Relaxed crystal structures

CaHgSe2 (R-3m), relaxed in r2SCAN:
{"group": "R-3m", "cell": {"a": 4.188, "c": 19.837}, "sites": [["Hg", "3a", 0, 0, 0], ["Ca", "3b", 0, 0, 0.5], ["Se", "6c", 0, 0, 0.2528]]}

HgSe (Fm-3m), relaxed in r2SCAN:
{"group": "Fm-3m", "cell": {"a": 5.737}, "sites": [["Hg", "4a", 0, 0, 0], ["Se", "4b", 0.5, 0.5, 0.5]]}

Mg3HgSe4 (P-43m), relaxed in r2SCAN:
{"group": "P-43m", "cell": {"a": 5.996}, "sites": [["Hg", "1a", 0, 0, 0], ["Mg", "3c", 0, 0.5, 0.5], ["Se", "4e", 0.2577, 0.2577, 0.2577]]}

HgB2S2 (P-3m1), relaxed in r2SCAN:
{"group": "P-3m1", "cell": {"a": 3.079, "c": 10.256}, "sites": [["Hg", "1a", 0, 0, 0], ["S", "2d", "1/3", "2/3", 0.3365], ["B", "2c", 0, 0, 0.4173]]}

HgGa2S2 (P-6m2), relaxed in r2SCAN:
{"group": "P-6m2", "cell": {"a": 3.58, "c": 11.155}, "sites": [["Hg", "1a", 0, 0, 0], ["S", "2h", "1/3", "2/3", 0.2939], ["Ga", "2g", 0, 0, 0.3905]]}

HgIn2Se2 (P-6m2), relaxed in r2SCAN:
{"group": "P-6m2", "cell": {"a": 4.016, "c": 11.579}, "sites": [["Hg", "1a", 0, 0, 0], ["Se", "2h", "1/3", "2/3", 0.2687], ["In", "2g", 0, 0, 0.3792]]}

HgB2Se2 (P-3m1), relaxed in r2SCANh:
{"group": "P-3m1", "cell": {"a": 3.262, "c": 10.51}, "sites": [["Hg", "1a", 0, 0, 0], ["Se", "2d", "1/3", "2/3", 0.333], ["B", "2c", 0, 0, 0.4199]]}

Tl2HgS2 (Pnnm), relaxed in r2SCAN:
{"group": "Pnnm", "cell": {"a": 12.82, "b": 5.332, "c": 4.478}, "sites": [["Hg", "2a", 0, 0, 0], ["S", "4g", 0.1526, 0.2391, 0], ["Tl", "4g", 0.3701, 0.0917, 0]]}

HgSn2As2 (Pnnm), relaxed in r2SCANh:
{"group": "Pnnm", "cell": {"a": 12.38, "b": 5.518, "c": 4.129}, "sites": [["Hg", "2a", 0, 0, 0], ["As", "4g", 0.1683, 0.2629, 0], ["Sn", "4g", 0.3707, 0.0648, 0]]}
